Relaxed structures from a DFT study of the reaction O-GaEt2* + NH3 → O-GaEt(NH2)* + C2H6 (co-reactant's ligand exchange; following O-H* + GaEt3 → O-GaEt2* + C2H6; the grafted Ga is bonded to one O and one OH of the surface) on α-cristobalite SiO2(101) with 4.9 single silanols per nm²

They can include metastable forms and reference structures, such as a clean host or a free molecule. Learned potentials proposed many of the starting structures, and made any amorphous part.

A slab (C4GaH28NO64Si32), relaxed in r2SCAN+rVV10 with the first 40 atoms held:
130
Lattice="12.8567 0 0 -2.0524 12.6918 0 0 0 25" pbc="T T F"
H 7.08 2.814 6
H 3.353 5.987 6
H -0.375 9.16 6
H 8.755 12.333 6
H 1.73 0.184 6.474
H 10.859 3.357 6.474
H 7.132 6.53 6.474
H 3.405 9.703 6.474
O 5.86 1.102 7.332
O 2.133 4.275 7.332
O 11.262 7.448 7.332
O 7.535 10.621 7.332
Si 6.589 2.542 7.355
Si 2.862 5.715 7.355
Si -0.866 8.888 7.355
Si 8.264 12.061 7.355
Si 2.254 0.295 7.843
O 9.267 0.518 7.774
Si 11.383 3.467 7.843
O 5.539 3.691 7.774
Si 7.656 6.64 7.843
O 1.812 6.864 7.774
Si 3.929 9.813 7.843
O 10.941 10.037 7.774
O 0 2.816 7.898
O 9.129 5.989 7.898
O 5.402 9.162 7.898
O 1.675 12.335 7.898
Si 5.232 0.017 8.345
O 2.383 1.84 8.29
Si 1.505 3.19 8.345
O 11.512 5.013 8.29
Si 10.634 6.363 8.345
O 7.785 8.186 8.29
Si 6.907 9.536 8.345
O 4.058 11.358 8.29
O 7.806 2.577 8.414
O 4.078 5.75 8.414
O 0.351 8.923 8.414
O 9.481 12.096 8.414
Si 9.108 1.722 8.845
Si 10.775 11.237 8.848
O 10.408 2.679 8.863
Si 5.377 4.889 8.856
O 6.679 5.847 8.865
Si 1.649 8.069 8.857
O 2.959 9.014 8.864
O -0.775 12.188 8.866
O 5.299 0.64 9.829
O 1.539 3.831 9.824
O 10.663 7.008 9.822
O 6.901 10.154 9.839
O 8.945 1.144 10.344
O 5.187 4.299 10.35
O 10.513 10.663 10.332
O 1.44 7.538 10.371
O 0.121 2.129 11.226
O 9.184 5.351 11.215
O 1.819 11.607 11.195
Si 4.619 0.345 11.26
Si 0.893 3.553 11.27
Si 9.992 6.753 11.26
O 5.52 8.497 11.343
Si 6.284 9.925 11.31
O 3.58 1.545 11.563
O -0.136 4.746 11.626
O 8.984 7.96 11.616
O 5.271 11.13 11.676
Si 11.078 10.834 11.838
Si 9.446 1.383 11.863
Si 5.657 4.474 11.892
Si 1.91 7.717 11.912
O -0.311 10.19 11.925
O 10.903 0.754 12.135
O 7.148 3.896 12.124
O 3.385 7.093 12.114
O 9.561 2.951 12.226
O -1.641 12.392 12.246
O 5.738 6.037 12.287
O 5.76 0.381 12.414
Si 12.462 1.09 12.366
O 2.059 3.55 12.391
Si 8.688 4.303 12.353
O 11.152 6.738 12.388
Si 4.929 7.426 12.412
O 2.012 9.253 12.403
O 7.476 9.974 12.403
Si 1.181 10.664 12.367
Si 3.36 2.643 12.733
O 8.383 0.632 12.82
O 4.635 3.64 12.832
Si -0.384 5.879 12.755
O 0.882 6.879 12.848
Si 8.78 9.087 12.763
O 10.069 10.058 12.843
Si 5.078 12.305 12.773
O 1.251 11.465 13.742
O -0.151 1.764 13.832
O 8.912 4.981 13.821
O 5.057 8.025 13.921
H 3.228 0.902 14.113
H 0.765 1.734 14.146
O 3.019 1.853 14.116
H 9.82 4.947 14.151
O -0.743 5.164 14.177
H 5.953 8.19 14.239
O 8.432 8.38 14.188
H -0.371 4.29 14.333
H 8.773 7.491 14.333
O 4.943 11.675 14.277
H -0.349 8.831 14.362
H 2.993 9.006 14.826
H 5.697 11.844 14.847
H 3.597 10.48 15.132
C -0.253 9.174 15.397
N 2.912 9.795 15.461
Ga 1.017 10.68 15.457
H 4.929 0.434 15.745
H -1.244 9.541 15.68
H 1.1 7.558 15.973
H -0.583 7.2 16.293
C 0.156 8.006 16.299
H 3.214 9.469 16.373
H 2.482 0.213 16.483
C 4.626 0.116 16.746
C 1.187 12.158 16.746
H 3.342 12.115 17.104
H 0.285 8.32 17.339
H 4.67 0.998 17.391
H 0.927 11.817 17.752

A slab (C4GaH28NO64Si32), relaxed in r2SCAN+rVV10 with the first 40 atoms held:
130
Lattice="12.8567 0 0 -2.0524 12.6918 0 0 0 25" pbc="T T F"
H 7.08 2.814 6
H 3.353 5.987 6
H -0.375 9.16 6
H 8.755 12.333 6
H 1.73 0.184 6.474
H 10.859 3.357 6.474
H 7.132 6.53 6.474
H 3.405 9.703 6.474
O 5.86 1.102 7.332
O 2.133 4.275 7.332
O 11.262 7.448 7.332
O 7.535 10.621 7.332
Si 6.589 2.542 7.355
Si 2.862 5.715 7.355
Si -0.866 8.888 7.355
Si 8.264 12.061 7.355
Si 2.254 0.295 7.843
O 9.267 0.518 7.774
Si 11.383 3.467 7.843
O 5.539 3.691 7.774
Si 7.656 6.64 7.843
O 1.812 6.864 7.774
Si 3.929 9.813 7.843
O 10.941 10.037 7.774
O 0 2.816 7.898
O 9.129 5.989 7.898
O 5.402 9.162 7.898
O 1.675 12.335 7.898
Si 5.232 0.017 8.345
O 2.383 1.84 8.29
Si 1.505 3.19 8.345
O 11.512 5.013 8.29
Si 10.634 6.363 8.345
O 7.785 8.186 8.29
Si 6.907 9.536 8.345
O 4.058 11.358 8.29
O 7.806 2.577 8.414
O 4.078 5.75 8.414
O 0.351 8.923 8.414
O 9.481 12.096 8.414
Si 9.109 1.723 8.845
Si 10.775 11.237 8.849
O 10.408 2.68 8.863
Si 5.377 4.889 8.854
O 6.678 5.847 8.865
Si 1.65 8.069 8.858
O 2.958 9.015 8.863
O -0.775 12.188 8.866
O 5.288 0.632 9.834
O 1.535 3.829 9.825
O 10.67 7.008 9.821
O 6.9 10.158 9.838
O 8.945 1.152 10.346
O 5.184 4.292 10.344
O 10.518 10.665 10.336
O 1.45 7.536 10.372
O 0.122 2.124 11.23
O 9.175 5.35 11.197
O 1.789 11.617 11.21
Si 4.603 0.348 11.265
Si 0.887 3.553 11.271
Si 9.985 6.751 11.251
O 5.485 8.511 11.321
Si 6.267 9.931 11.302
O 3.577 1.559 11.569
O -0.147 4.743 11.622
O 8.972 7.958 11.591
O 5.267 11.145 11.671
Si 9.44 1.394 11.866
Si 5.653 4.481 11.883
Si 1.903 7.718 11.918
Si 11.063 10.829 11.851
O -0.328 10.185 11.961
O 10.896 0.765 12.143
O 7.141 3.9 12.122
O 3.377 7.099 12.147
O 9.555 2.961 12.234
Si 8.68 4.313 12.346
O 5.741 6.048 12.255
O -1.661 12.386 12.266
O 5.745 0.38 12.42
Si 12.456 1.094 12.374
O 2.051 3.559 12.393
O 11.135 6.731 12.389
Si 4.929 7.434 12.403
O 2.004 9.256 12.403
O 7.452 9.958 12.405
Si 1.167 10.665 12.387
Si 3.356 2.659 12.738
Si 8.758 9.068 12.75
O 8.373 0.645 12.818
O 4.628 3.661 12.831
Si -0.396 5.877 12.753
O 0.865 6.883 12.843
O 10.041 10.047 12.839
Si 5.069 12.316 12.773
O -0.157 1.777 13.836
O 8.9 5.014 13.805
O 1.256 11.457 13.763
O 5.107 8.029 13.909
O 3.019 1.882 14.127
H 9.804 4.972 14.148
H 3.257 0.94 14.153
H 0.757 1.744 14.156
O -0.745 5.158 14.175
H 6.017 8.161 14.206
O 8.405 8.33 14.159
H -0.395 4.271 14.312
H 8.714 7.422 14.266
O 4.942 11.695 14.283
H -0.32 8.845 14.58
H 3.015 9.021 14.73
H 5.75 11.759 14.797
H 3.686 10.445 15.113
N 2.982 9.768 15.418
H 10.891 10.601 15.406
Ga 1.133 10.714 15.505
C -0.227 9.29 15.577
H 10.508 9.022 16.065
C 11.269 9.807 16.055
H 0.121 8.484 16.232
H 3.292 9.368 16.296
H 4.195 0.181 16.372
C 1.406 12.178 16.79
H 2.528 0.056 16.883
H -1.527 10.218 17.066
H 2.827 11.186 18.123
C 1.86 11.695 18.17
H 1.149 10.988 18.606
H 1.974 12.517 18.883

A slab (C4GaH28NO64Si32), relaxed in r2SCAN+rVV10 with the first 40 atoms held:
130
Lattice="12.8567 0 0 -2.0524 12.6918 0 0 0 25" pbc="T T F"
H 7.08 2.814 6
H 3.353 5.987 6
H -0.375 9.16 6
H 8.755 12.333 6
H 1.73 0.184 6.474
H 10.859 3.357 6.474
H 7.132 6.53 6.474
H 3.405 9.703 6.474
O 5.86 1.102 7.332
O 2.133 4.275 7.332
O 11.262 7.448 7.332
O 7.535 10.621 7.332
Si 6.589 2.542 7.355
Si 2.862 5.715 7.355
Si -0.866 8.888 7.355
Si 8.264 12.061 7.355
Si 2.254 0.295 7.843
O 9.267 0.518 7.774
Si 11.383 3.467 7.843
O 5.539 3.691 7.774
Si 7.656 6.64 7.843
O 1.812 6.864 7.774
Si 3.929 9.813 7.843
O 10.941 10.037 7.774
O 0 2.816 7.898
O 9.129 5.989 7.898
O 5.402 9.162 7.898
O 1.675 12.335 7.898
Si 5.232 0.017 8.345
O 2.383 1.84 8.29
Si 1.505 3.19 8.345
O 11.512 5.013 8.29
Si 10.634 6.363 8.345
O 7.785 8.186 8.29
Si 6.907 9.536 8.345
O 4.058 11.358 8.29
O 7.806 2.577 8.414
O 4.078 5.75 8.414
O 0.351 8.923 8.414
O 9.481 12.096 8.414
Si 9.104 1.72 8.849
O 10.408 2.673 8.865
Si 5.378 4.892 8.857
O 6.682 5.846 8.864
Si 1.651 8.07 8.862
O 2.959 9.016 8.862
Si 10.774 11.238 8.851
O -0.775 12.188 8.866
O 5.309 0.636 9.826
O 1.531 3.797 9.841
O 10.662 6.996 9.827
O 6.93 10.173 9.825
O 8.892 1.148 10.344
O 10.509 10.68 10.343
O 5.186 4.336 10.365
O 1.456 7.556 10.383
Si 4.606 0.349 11.244
O 9.214 5.306 11.224
O 5.513 8.465 11.234
O 1.772 11.628 11.177
O 0.065 2.123 11.254
Si 0.876 3.527 11.288
Si 9.995 6.726 11.264
Si 6.273 9.897 11.266
O 3.585 1.574 11.514
O -0.125 4.744 11.636
O 8.966 7.92 11.611
O 5.233 11.08 11.621
Si 9.373 1.339 11.876
Si 5.643 4.513 11.91
Si 1.903 7.758 11.933
Si 11.037 10.836 11.864
O -0.349 10.207 11.974
O 10.839 0.709 12.091
O 7.129 3.932 12.149
O 3.385 7.159 12.161
O 9.497 2.898 12.28
O 5.716 6.069 12.342
O -1.701 12.391 12.307
O 5.739 0.365 12.406
Si 12.378 1.081 12.376
O 2.033 3.491 12.423
Si 8.682 4.288 12.375
O 11.152 6.731 12.393
Si 4.938 7.482 12.396
O 1.982 9.3 12.407
O 7.436 9.926 12.388
Si 1.148 10.7 12.373
Si 3.377 2.634 12.719
O 8.321 0.557 12.822
O 4.613 3.673 12.836
Si -0.376 5.883 12.761
O 0.878 6.896 12.845
Si 8.744 9.048 12.753
O 10.023 10.032 12.842
Si 5.026 12.219 12.753
O 1.205 11.567 13.709
O 12.546 1.782 13.843
O 8.918 4.991 13.83
O 5.169 8.222 13.836
H 3.131 0.797 13.893
O 3.193 1.758 14.085
H 9.828 4.96 14.158
O -0.724 5.166 14.184
H 6.078 8.203 14.169
O 8.386 8.325 14.17
H 4.849 10.54 14.209
O 4.838 11.507 14.211
H -0.38 4.276 14.315
H 8.709 7.426 14.296
H 0.467 1.536 14.354
H -0.025 8.461 14.876
H 2.437 9.098 15.231
H -1.24 12.192 15.308
H 3.434 12.2 15.421
H 4.431 0.756 15.625
Ga 1.053 11.2 15.567
C 0.477 8.389 15.845
C 1.653 9.369 15.946
H 0.79 7.348 15.961
N 2.623 12.516 15.96
C -0.611 12.061 16.196
H 2.096 1.454 16.341
H -0.277 8.594 16.61
H -1.15 11.344 16.823
C 1.593 0.695 16.946
H 2.108 9.307 16.94
H 2.899 12.596 16.932
H 0.627 1.109 17.251
H 2.182 0.574 17.861

A slab (C4GaH28NO64Si32), relaxed in r2SCAN+rVV10 with the first 40 atoms held:
130
Lattice="12.8567 0 0 -2.0524 12.6918 0 0 0 25" pbc="T T F"
H 7.08 2.814 6
H 3.353 5.987 6
H -0.375 9.16 6
H 8.755 12.333 6
H 1.73 0.184 6.474
H 10.859 3.357 6.474
H 7.132 6.53 6.474
H 3.405 9.703 6.474
O 5.86 1.102 7.332
O 2.133 4.275 7.332
O 11.262 7.448 7.332
O 7.535 10.621 7.332
Si 6.589 2.542 7.355
Si 2.862 5.715 7.355
Si -0.866 8.888 7.355
Si 8.264 12.061 7.355
Si 2.254 0.294 7.843
O 9.266 0.518 7.774
Si 11.383 3.467 7.843
O 5.539 3.691 7.774
Si 7.656 6.64 7.843
O 1.812 6.864 7.774
Si 3.929 9.813 7.843
O 10.942 10.037 7.774
O 0 2.816 7.898
O 9.129 5.989 7.898
O 5.402 9.162 7.898
O 1.675 12.335 7.898
Si 5.232 0.017 8.345
O 2.383 1.84 8.29
Si 1.505 3.19 8.345
O 11.512 5.013 8.29
Si 10.634 6.363 8.345
O 7.785 8.186 8.29
Si 6.907 9.536 8.345
O 4.058 11.358 8.29
O 7.806 2.577 8.414
O 4.078 5.75 8.414
O 0.351 8.923 8.414
O 9.48 12.096 8.414
Si 10.775 11.238 8.844
Si 9.107 1.721 8.854
O 10.409 2.677 8.863
Si 5.375 4.89 8.856
O 6.68 5.845 8.864
Si 1.648 8.067 8.854
O 2.956 9.014 8.865
O -0.775 12.189 8.866
O 5.292 0.649 9.823
O 1.538 3.826 9.827
O 10.679 7.003 9.823
O 6.914 10.15 9.841
O 10.524 10.657 10.33
O 8.939 1.162 10.36
O 5.172 4.319 10.355
O 1.433 7.518 10.36
O 0.115 2.143 11.247
O 9.213 5.327 11.207
O 1.8 11.652 11.217
Si 4.63 0.376 11.264
Si 0.901 3.557 11.279
Si 10.002 6.738 11.255
O 5.514 8.503 11.337
Si 6.294 9.924 11.314
O 3.597 1.583 11.568
O -0.114 4.766 11.635
O 8.987 7.943 11.596
O 5.294 11.135 11.677
Si 11.087 10.843 11.83
Si 9.425 1.372 11.892
Si 5.655 4.501 11.892
Si 1.93 7.724 11.886
O -0.304 10.194 11.959
O 10.897 0.756 12.133
O 7.143 3.907 12.089
O 3.387 7.068 12.081
O -1.646 12.397 12.242
O 9.541 2.94 12.278
Si 8.679 4.3 12.35
O 5.753 6.06 12.298
O 2.039 9.266 12.337
O 5.776 0.4 12.401
Si 12.45 1.095 12.377
O 2.062 3.565 12.403
O 11.156 6.742 12.393
Si 4.921 7.441 12.413
O 7.491 9.93 12.41
Si 1.204 10.669 12.37
Si 3.373 2.672 12.743
O 8.378 0.607 12.846
O 4.638 3.677 12.845
Si -0.37 5.899 12.754
Si 8.803 9.057 12.758
O 10.095 10.041 12.843
Si 5.07 12.284 12.809
O 0.869 6.945 12.852
O -0.162 1.748 13.85
O 8.861 5.034 13.8
O 1.269 11.393 13.785
O 4.988 8.054 13.912
H 3.275 0.945 14.147
O 3.035 1.884 14.128
H 0.748 1.708 14.175
H 9.729 4.935 14.21
O -0.691 5.234 14.206
H 8.626 7.358 14.194
O 8.603 8.323 14.195
H 0.021 8.413 14.221
H 5.83 8.367 14.256
O 4.945 11.659 14.294
H -0.271 4.395 14.418
H -1.271 9.406 14.391
H 4.164 11.136 14.498
N -0.43 9.069 14.858
H 3.095 9.359 15.149
Ga 0.899 10.6 15.471
H -0.73 8.531 15.665
H -0.96 12.284 15.783
C 2.488 9.579 16.034
H 1.651 7.561 16.081
C -0.256 11.823 16.486
H 3.156 0.843 16.594
C 2.163 8.263 16.747
H 3.099 10.211 16.686
H 3.064 7.754 17.099
H -0.87 11.238 17.179
C 2.567 0.206 17.258
H 1.519 8.416 17.619
H 1.9 0.865 17.82
H 1.209 12.453 17.975

A slab (C2GaH22NO64Si32), relaxed in r2SCAN+rVV10 with the first 40 atoms held:
122
Lattice="12.8567 0 0 -2.0524 12.6918 0 0 0 25" pbc="T T F"
H 7.08 2.814 6
H 3.353 5.987 6
H -0.375 9.16 6
H 8.755 12.333 6
H 1.73 0.184 6.474
H 10.859 3.357 6.474
H 7.132 6.53 6.474
H 3.405 9.703 6.474
O 5.86 1.102 7.332
O 2.133 4.275 7.332
O 11.262 7.448 7.332
O 7.535 10.621 7.332
Si 6.589 2.542 7.355
Si 2.862 5.715 7.355
Si -0.866 8.888 7.355
Si 8.264 12.061 7.355
Si 2.254 0.295 7.843
O 9.267 0.518 7.774
Si 11.383 3.467 7.843
O 5.539 3.691 7.774
Si 7.656 6.64 7.843
O 1.812 6.864 7.774
Si 3.929 9.813 7.843
O 10.941 10.037 7.774
O 0 2.816 7.898
O 9.129 5.989 7.898
O 5.402 9.162 7.898
O 1.675 12.335 7.898
Si 5.232 0.017 8.345
O 2.383 1.84 8.29
Si 1.505 3.19 8.345
O 11.512 5.013 8.29
Si 10.634 6.363 8.345
O 7.785 8.186 8.29
Si 6.907 9.536 8.345
O 4.058 11.358 8.29
O 7.806 2.577 8.414
O 4.078 5.75 8.414
O 0.351 8.923 8.414
O 9.481 12.096 8.414
Si 9.107 1.72 8.855
O 10.406 2.677 8.866
Si 5.378 4.893 8.856
O 6.681 5.848 8.863
Si 1.65 8.064 8.852
O 2.954 9.02 8.862
Si 10.78 11.237 8.853
O -0.777 12.195 8.863
O 5.226 0.667 9.825
O 1.513 3.838 9.817
O 10.646 7 9.827
O 6.951 10.184 9.817
O 1.462 7.48 10.345
O 10.581 10.653 10.346
O 8.929 1.149 10.362
O 5.192 4.347 10.367
O 0.042 2.194 11.248
O 5.461 8.513 11.197
Si 6.256 9.922 11.237
O 1.689 11.728 11.236
Si 4.525 0.447 11.265
Si 0.833 3.611 11.257
O 9.184 5.345 11.251
Si 9.969 6.765 11.265
O 5.222 11.129 11.541
O 3.559 1.681 11.629
O -0.186 4.828 11.572
O 8.946 7.974 11.589
Si 9.386 1.36 11.904
Si 5.635 4.56 11.912
Si 1.912 7.732 11.882
Si 11.059 10.871 11.881
O -0.336 10.255 12.135
O 10.856 0.778 12.198
O 7.107 3.955 12.18
O 3.386 7.128 12.161
O 2.039 9.298 12.219
O -1.692 12.442 12.233
O 9.458 2.921 12.295
O 5.758 6.128 12.299
O 5.728 0.443 12.372
Si 12.42 1.141 12.394
O 1.986 3.654 12.381
Si 8.658 4.319 12.398
O 11.119 6.794 12.403
Si 4.932 7.509 12.364
O 7.389 9.956 12.389
Si 1.207 10.683 12.404
Si -0.403 5.937 12.735
Si 8.723 9.098 12.736
Si 4.99 12.262 12.658
O 8.32 0.537 12.828
Si 3.296 2.791 12.798
O 0.858 6.945 12.828
O 9.987 10.098 12.826
O 4.583 3.785 12.858
O 5.18 8.277 13.795
O 1.483 11.34 13.818
O -0.154 1.803 13.853
O 8.908 5.008 13.856
H 0.772 1.782 14.149
O -0.739 5.2 14.149
H 6.083 8.205 14.138
H 4.926 10.526 14.111
O 4.622 11.449 14.074
O 2.923 2.127 14.208
H 9.822 4.977 14.173
O 8.363 8.372 14.152
H -0.327 4.344 14.313
H 8.731 7.495 14.305
H 3.618 1.572 14.717
H 5.643 1.204 15.047
H 2.755 8.459 14.951
Ga 2.728 11.593 15.125
N 4.826 0.758 15.455
H 1.195 8.967 15.581
C 2.243 8.817 15.846
H 4.868 0.974 16.445
C 2.88 10.104 16.376
H 2.287 8.016 16.587
H 3.937 9.949 16.61
H 2.409 10.409 17.316

A slab (C2GaH22NO64Si32), relaxed in r2SCAN+rVV10 with the first 40 atoms held:
122
Lattice="12.8567 0 0 -2.0524 12.6918 0 0 0 25" pbc="T T F"
H 7.08 2.814 6
H 3.353 5.987 6
H -0.375 9.16 6
H 8.755 12.333 6
H 1.73 0.184 6.474
H 10.859 3.357 6.474
H 7.132 6.53 6.474
H 3.405 9.703 6.474
O 5.86 1.102 7.332
O 2.133 4.275 7.332
O 11.262 7.448 7.332
O 7.535 10.621 7.332
Si 6.589 2.542 7.355
Si 2.862 5.715 7.355
Si -0.866 8.888 7.355
Si 8.264 12.061 7.355
Si 2.254 0.295 7.843
O 9.267 0.518 7.774
Si 11.383 3.467 7.843
O 5.539 3.691 7.774
Si 7.656 6.64 7.843
O 1.812 6.864 7.774
Si 3.929 9.813 7.843
O 10.941 10.037 7.774
O 0 2.816 7.898
O 9.129 5.989 7.898
O 5.402 9.162 7.898
O 1.675 12.335 7.898
Si 5.232 0.017 8.345
O 2.383 1.84 8.29
Si 1.505 3.19 8.345
O 11.512 5.013 8.29
Si 10.634 6.363 8.345
O 7.785 8.186 8.29
Si 6.907 9.536 8.345
O 4.058 11.358 8.29
O 7.806 2.577 8.414
O 4.078 5.75 8.414
O 0.351 8.923 8.414
O 9.481 12.096 8.414
Si 1.645 8.066 8.849
Si 9.104 1.718 8.855
O 10.407 2.672 8.865
Si 5.376 4.895 8.864
O 6.685 5.842 8.863
O 2.955 9.013 8.866
Si 10.782 11.239 8.851
O -0.775 12.197 8.861
O 5.273 0.65 9.827
O 1.536 3.828 9.825
O 10.63 6.988 9.833
O 6.98 10.152 9.828
O 1.388 7.503 10.34
O 8.905 1.145 10.356
O 5.168 4.385 10.386
O 10.603 10.672 10.351
O 0.036 2.179 11.213
O 5.526 8.438 11.207
O 1.742 11.655 11.199
Si 4.582 0.372 11.252
Si 0.852 3.578 11.258
O 9.205 5.327 11.293
Si 9.98 6.753 11.29
Si 6.3 9.857 11.253
O 5.255 11.071 11.524
O 3.583 1.59 11.59
O -0.147 4.797 11.597
O 8.97 7.964 11.642
Si 9.368 1.337 11.897
Si 5.613 4.565 11.939
Si 1.896 7.696 11.862
Si 11.079 10.896 11.884
O 3.366 7.057 12.011
O 10.849 0.753 12.144
O -0.315 10.278 12.145
O 7.088 3.954 12.154
O -1.662 12.468 12.249
O 9.43 2.892 12.31
O 2.035 9.249 12.281
O 5.749 0.353 12.388
Si 12.396 1.141 12.362
O 2.001 3.552 12.397
Si 8.637 4.299 12.418
O 5.696 6.109 12.42
O 11.159 6.772 12.396
Si 4.874 7.507 12.379
O 7.415 9.901 12.421
Si 1.237 10.659 12.394
Si 3.328 2.696 12.747
Si 5.026 12.182 12.663
O 8.335 0.483 12.826
Si -0.386 5.905 12.756
Si 8.781 9.098 12.794
O 10.008 10.146 12.826
O 4.577 3.715 12.854
O 0.88 6.912 12.853
O 4.979 8.37 13.742
O -0.235 1.844 13.819
O 1.554 11.378 13.793
O 8.815 4.96 13.891
H 5.062 10.381 13.99
O 4.711 11.296 14.046
O 3.002 1.918 14.144
H 3.246 0.982 14.172
H 0.668 1.796 14.162
H 9.717 5.09 14.208
O -0.704 5.165 14.169
H -0.441 4.241 14.252
O 8.697 8.447 14.269
H 8.178 7.646 14.377
H 4.174 8.567 14.352
H 5.628 1.456 14.98
H 2.163 8.754 15.036
Ga 2.849 11.098 15.079
N 3.026 9.224 15.297
H 6.995 0.676 15.771
C 5.967 1.009 15.918
H 3.219 8.951 16.255
C 3.01 12.551 16.37
H 4.05 0.224 16.568
H 5.985 1.809 16.661
H 3.371 12.134 17.314

A slab (C2GaH22NO64Si32), relaxed in r2SCAN+rVV10 with the first 40 atoms held:
122
Lattice="12.8567 0 0 -2.0524 12.6918 0 0 0 25" pbc="T T F"
H 7.08 2.814 6
H 3.353 5.987 6
H -0.375 9.16 6
H 8.755 12.333 6
H 1.73 0.184 6.474
H 10.859 3.357 6.474
H 7.132 6.53 6.474
H 3.405 9.703 6.474
O 5.86 1.102 7.332
O 2.133 4.275 7.332
O 11.262 7.448 7.332
O 7.535 10.621 7.332
Si 6.589 2.542 7.355
Si 2.862 5.715 7.355
Si -0.866 8.888 7.355
Si 8.264 12.061 7.355
Si 2.254 0.295 7.843
O 9.267 0.518 7.774
Si 11.383 3.467 7.843
O 5.539 3.691 7.774
Si 7.656 6.64 7.843
O 1.812 6.864 7.774
Si 3.929 9.813 7.843
O 10.941 10.037 7.774
O 0 2.816 7.898
O 9.129 5.989 7.898
O 5.402 9.162 7.898
O 1.675 12.335 7.898
Si 5.232 0.017 8.345
O 2.383 1.84 8.29
Si 1.505 3.19 8.345
O 11.512 5.013 8.29
Si 10.634 6.363 8.345
O 7.785 8.186 8.29
Si 6.907 9.536 8.345
O 4.058 11.358 8.29
O 7.806 2.577 8.414
O 4.078 5.75 8.414
O 0.351 8.923 8.414
O 9.481 12.096 8.414
Si 9.107 1.719 8.854
O 10.406 2.677 8.865
Si 5.378 4.893 8.856
O 6.681 5.849 8.862
Si 1.65 8.065 8.852
O 2.954 9.019 8.862
Si 10.78 11.236 8.853
O -0.777 12.194 8.862
O 5.227 0.664 9.825
O 1.516 3.836 9.819
O 10.645 7.004 9.825
O 6.946 10.183 9.819
O 1.459 7.482 10.346
O 10.579 10.648 10.343
O 8.934 1.144 10.36
O 5.194 4.345 10.365
O 5.457 8.521 11.209
Si 6.254 9.928 11.242
O 1.695 11.725 11.244
Si 4.526 0.447 11.265
O 0.044 2.196 11.252
Si 0.84 3.609 11.262
O 9.181 5.355 11.251
Si 9.969 6.771 11.265
O 5.225 11.14 11.547
O 3.558 1.681 11.619
O -0.176 4.829 11.575
O 8.949 7.982 11.595
Si 9.395 1.364 11.899
Si 5.64 4.558 11.91
Si 1.916 7.73 11.881
Si 11.064 10.868 11.876
O -0.333 10.247 12.122
O 10.862 0.776 12.198
O 7.113 3.954 12.176
O 3.388 7.119 12.15
O 2.046 9.294 12.224
O -1.683 12.44 12.22
O 9.471 2.928 12.277
O 5.763 6.128 12.293
O 5.728 0.454 12.373
Si 12.426 1.136 12.393
O 1.991 3.647 12.389
Si 8.663 4.32 12.394
O 11.123 6.796 12.399
Si 4.931 7.505 12.367
O 7.39 9.963 12.392
Si 1.208 10.676 12.405
Si -0.401 5.94 12.734
Si 8.724 9.107 12.74
Si 4.994 12.28 12.657
O 8.325 0.553 12.826
Si 3.305 2.784 12.798
O 0.861 6.946 12.83
O 9.99 10.105 12.826
O 4.587 3.784 12.854
O 5.168 8.259 13.806
O 1.47 11.326 13.826
O -0.144 1.785 13.857
O 8.916 4.998 13.856
H 0.783 1.762 14.148
O -0.745 5.207 14.149
H 4.954 10.563 14.131
O 4.63 11.478 14.08
O 2.949 2.11 14.206
H 9.832 4.968 14.169
H 6.068 8.183 14.156
O 8.362 8.39 14.159
H -0.312 4.366 14.332
H 8.753 7.528 14.335
H 3.642 1.543 14.71
Ga 2.735 11.549 15.117
H 5.66 1.154 15.263
N 4.783 0.706 15.513
H 2.929 9.128 15.668
C 3.002 10.02 16.297
H 5.186 9.978 16.438
H 4.667 0.884 16.505
H 2.144 9.982 16.974
C 4.31 10.019 17.089
H 4.413 10.913 17.709
H 4.372 9.153 17.754
